Relaxed structures: R-3c Al2O3(01-12) on P63mc BeO(10-10)

2 cells of Al2O3(01-12) on 4 of BeO(10-10), with [01-1-1] along [1-21-3]; the film is strained by +1.7% and −4.9% in the plane and +1.7% along its normal. The learned potential PET-MAD placed the film on the substrate, for up to three pairs of terminations. DFT then relaxed up to 6 Å on each side of the interface, with the rest of the substrate held and the rest of the film rigid, and the same atoms of each slab alone.

The interface (40 Al, 56 Be and 116 O atoms), relaxed in r2SCAN+rVV10:
212
Lattice="2.6887 4.3662 0 -8.0661 4.3662 0 0 0 46.08" pbc="T T F"
O -2.69 2.743 6.617
O -0.001 2.743 6.617
O -5.379 7.109 6.617
O -2.69 7.109 6.617
Be -5.379 4.226 6.84
Be -2.69 4.226 6.84
Be -0.002 4.226 6.84
Be -5.379 8.592 6.84
Be -4.034 2.197 7.251
Be -1.345 2.197 7.251
Be 1.344 2.197 7.251
O -6.724 4.905 7.317
O -4.035 4.905 7.317
O -1.346 4.905 7.317
O 1.342 4.905 7.317
Be -4.034 6.563 7.251
O -4.034 2.722 8.909
O -1.345 2.722 8.909
O 1.343 2.722 8.909
Be -6.722 4.351 8.94
Be -4.033 4.351 8.94
Be -1.344 4.351 8.94
Be 1.344 4.351 8.94
O -4.034 7.088 8.909
O 0 0.537 9.668
Be -2.689 2.193 9.661
Be -0.001 2.193 9.661
O -5.377 4.903 9.668
O -2.689 4.903 9.668
O 0 4.903 9.668
Be -5.378 6.559 9.661
Be -2.689 6.559 9.661
Be 0 0 11.222
O -2.689 2.716 11.222
O 0 2.716 11.222
Be -5.377 4.366 11.222
Be -2.689 4.366 11.222
Be 0 4.366 11.222
O -5.377 7.082 11.222
O -2.689 7.082 11.222
Be -4.033 2.183 11.998
Be -1.344 2.183 11.998
Be 1.344 2.183 11.998
O -6.722 4.899 11.998
O -4.033 4.899 11.998
O -1.344 4.899 11.998
O 1.344 4.899 11.998
Be -4.033 6.549 11.998
O -4.033 2.716 13.551
O -1.344 2.716 13.551
O 1.344 2.716 13.551
Be -6.722 4.366 13.551
Be -4.033 4.366 13.551
Be -1.344 4.366 13.551
Be 1.344 4.366 13.551
O -4.033 7.082 13.551
O 0 0.533 14.327
Be -2.689 2.183 14.327
Be 0 2.183 14.327
O -5.377 4.899 14.327
O -2.689 4.899 14.327
O 0 4.899 14.327
Be -5.377 6.549 14.327
Be -2.689 6.549 14.327
Be 0 0 15.879
O -2.689 2.716 15.879
O 0 2.716 15.879
Be -5.377 4.366 15.879
Be -2.689 4.366 15.879
Be 0 4.366 15.879
O -5.377 7.082 15.879
O -2.689 7.082 15.879
Be -4.033 2.183 16.655
Be -1.344 2.183 16.655
Be 1.344 2.183 16.655
O -6.722 4.899 16.655
O -4.033 4.899 16.655
O -1.344 4.899 16.655
O 1.344 4.899 16.655
Be -4.033 6.549 16.655
O -4.034 2.716 18.216
O -1.344 2.725 18.203
O 1.341 2.71 18.237
Be -6.719 4.382 18.203
Be -4.023 4.367 18.219
Be -1.342 4.377 18.218
Be 1.333 4.368 18.215
O -4.035 7.086 18.2
O -0.004 0.534 18.912
Be -2.66 2.176 18.952
Be -0.03 2.171 18.985
O -5.348 4.894 18.973
O -2.679 4.913 19.022
O -0.027 4.908 18.984
Be -5.355 6.536 18.98
Be -2.72 6.549 18.952
Be -0.015 0.013 20.515
O -2.666 2.768 20.514
O -2.738 7.068 20.54
O -0.032 2.758 20.618
Be -5.425 4.353 20.567
Be -2.658 4.385 20.619
Be 0.056 4.387 20.628
O -5.346 7.053 20.587
Be -4.035 2.186 20.934
Be -6.731 6.44 20.991
O 1.385 4.939 21.132
O -6.759 4.95 21.112
Be -1.407 2.09 21.383
O -4.024 4.755 21.377
O -1.301 5.106 21.435
Be -4.02 6.431 21.401
O -1.773 2.299 23.016
O -3.959 6.494 23.017
O 0.24 4.048 23.324
Al -4.171 4.632 23.298
Al -0.715 5.485 23.303
O -5.909 4.602 23.421
Al -0.107 2.386 23.769
Al -4.665 7.911 23.75
O -4.068 2.804 23.962
O -2.337 4.784 24.056
O -0.079 0.688 24.297
O -6.263 6.991 24.34
Al -2.358 3.119 24.914
Al 1.089 4.247 24.988
Al -2.835 6.354 24.976
Al -6.136 5.332 25.061
O 0.071 5.679 25.336
O -0.553 3.037 25.424
O -4.373 5.255 25.37
O -3.851 7.799 25.438
O -2.938 3.406 26.667
O 1.679 3.842 26.719
O -6.927 5.596 26.717
O -2.304 5.997 26.7
Al 0.109 2.67 27.082
Al -3.892 4.859 27.078
Al -0.521 5.944 27.06
Al -4.575 8.125 27.084
O -1.39 1.835 27.812
O -5.406 4.02 27.814
O -0.527 4.274 27.817
O -4.549 6.456 27.817
Al -2.025 3.436 28.54
Al 1.321 4.529 28.54
Al -6.058 5.619 28.54
Al -2.712 6.712 28.54
O -3.6 2.278 28.886
O 1.002 2.695 28.896
O -7.634 4.461 28.886
O -3.031 4.878 28.896
O 0.643 4.804 30.245
O -3.389 6.987 30.245
O -1.471 3.041 30.255
O -5.504 5.224 30.255
Al -3.049 1.882 30.602
Al 0.329 2.97 30.601
Al -7.082 4.065 30.602
Al -3.704 5.153 30.601
O 0.337 1.298 31.337
O -3.696 3.482 31.337
O -1.863 5.41 31.337
O -5.896 7.593 31.337
Al -1.854 3.739 32.07
Al 1.522 4.828 32.07
Al -5.887 5.922 32.07
Al -2.511 7.011 32.07
O -2.174 1.904 32.426
O -0.054 3.67 32.416
O -6.207 4.087 32.426
O -4.088 5.853 32.416
O -2.532 4.013 33.776
O 2.075 4.434 33.785
O -6.565 6.196 33.776
O -1.958 6.617 33.785
Al -2.847 2.179 34.131
Al 0.497 3.274 34.132
Al -6.88 4.362 34.131
Al -3.536 5.457 34.132
O -1.006 2.437 34.867
O -5.039 4.62 34.867
O -0.149 4.874 34.867
O -4.183 7.057 34.867
Al -0.993 0.764 35.6
Al -5.026 2.947 35.6
Al -1.655 4.035 35.599
Al -5.688 6.218 35.599
O -3.231 2.881 35.97
O 1.384 3.297 35.974
O -7.264 5.064 35.97
O -2.649 5.481 35.974
O -1.662 1.061 37.275
O -5.695 3.244 37.275
O -1.08 3.66 37.281
O -5.113 5.844 37.281
Al -2.686 2.496 37.712
Al 0.717 3.558 37.694
Al -6.719 4.679 37.712
Al -3.316 5.741 37.694
O 0.716 1.897 38.465
O -3.317 4.08 38.465
O -1.485 6.023 38.507
O -5.519 8.207 38.507
Al -0.936 1.087 39.039
Al -4.968 3.27 39.039
Al -1.369 4.262 39.046
Al -5.402 6.445 39.046
O 0.352 4.337 39.426
O -3.681 6.52 39.426
O -1.73 2.571 39.492
O -5.763 4.754 39.492

The strained slab of R-3c Al2O3(01-12) alone (40 Al and 60 O atoms), relaxed in r2SCAN+rVV10:
100
Lattice="2.6887 4.3662 0 -8.0661 4.3662 0 0 0 30.24" pbc="T T F"
O -1.877 2.378 7.031
O 0.205 4.146 6.971
O -5.91 4.561 7.031
O -3.828 6.329 6.971
Al -0.155 2.452 7.411
Al -4.188 4.635 7.411
Al -0.593 5.628 7.417
Al -4.626 7.811 7.417
O -0.039 0.692 7.959
O -4.072 2.875 7.959
O -2.243 4.817 7.994
O -6.276 7 7.994
Al 1.157 4.217 8.744
Al -2.877 6.4 8.744
Al -2.243 3.153 8.761
Al -6.276 5.337 8.761
O -0.448 3.051 9.177
O -4.481 5.234 9.177
O 0.131 5.649 9.18
O -3.902 7.832 9.18
O -2.909 3.417 10.478
O 1.704 3.836 10.485
O -6.942 5.601 10.478
O -2.329 6.019 10.485
Al 0.128 2.679 10.862
Al -3.905 4.862 10.862
Al -0.533 5.95 10.859
Al -4.566 8.133 10.859
O -1.38 1.841 11.594
O -5.412 4.024 11.594
O -0.519 4.28 11.597
O -4.553 6.463 11.597
Al -2.023 3.442 12.32
Al 1.323 4.535 12.32
Al -6.056 5.625 12.32
Al -2.71 6.718 12.32
O -3.599 2.284 12.666
O 1.003 2.701 12.675
O -7.632 4.467 12.666
O -3.03 4.884 12.675
O -1.47 3.047 14.034
O 0.645 4.81 14.025
O -5.503 5.231 14.034
O -3.388 6.993 14.025
Al -3.047 1.888 14.382
Al 0.33 2.976 14.381
Al -7.08 4.071 14.382
Al -3.703 5.159 14.381
O 0.339 1.304 15.116
O -3.694 3.488 15.116
O -1.862 5.416 15.117
O -5.895 7.599 15.117
Al -1.853 3.745 15.85
Al 1.523 4.834 15.85
Al -5.886 5.928 15.85
Al -2.51 7.017 15.85
O -2.172 1.91 16.205
O -0.053 3.676 16.196
O -6.206 4.093 16.205
O -4.086 5.859 16.196
O -2.531 4.019 17.555
O 2.077 4.44 17.564
O -6.564 6.202 17.555
O -1.956 6.623 17.564
Al -2.845 2.185 17.911
Al 0.499 3.28 17.912
Al -6.878 4.368 17.911
Al -3.534 5.463 17.912
O -1.004 2.443 18.647
O -5.037 4.626 18.647
O -0.148 4.88 18.646
O -4.181 7.063 18.646
Al -0.992 0.77 19.38
Al -5.025 2.954 19.38
Al -1.653 4.041 19.378
Al -5.686 6.224 19.378
O -3.23 2.887 19.749
O -7.263 5.07 19.749
O 1.385 3.303 19.754
O -2.648 5.487 19.754
O -1.66 1.067 21.055
O -5.693 3.25 21.055
O -1.078 3.667 21.061
O -5.111 5.85 21.061
Al -2.684 2.502 21.492
Al 0.719 3.564 21.474
Al -6.717 4.685 21.492
Al -3.314 5.747 21.474
O 0.718 1.903 22.245
O -3.315 4.086 22.245
O -1.484 6.029 22.287
O -5.517 8.213 22.287
Al -0.934 1.093 22.818
Al -4.967 3.276 22.818
Al -1.368 4.268 22.826
Al -5.401 6.451 22.826
O 0.354 4.343 23.206
O -3.679 6.526 23.206
O -1.728 2.577 23.272
O -5.761 4.76 23.272
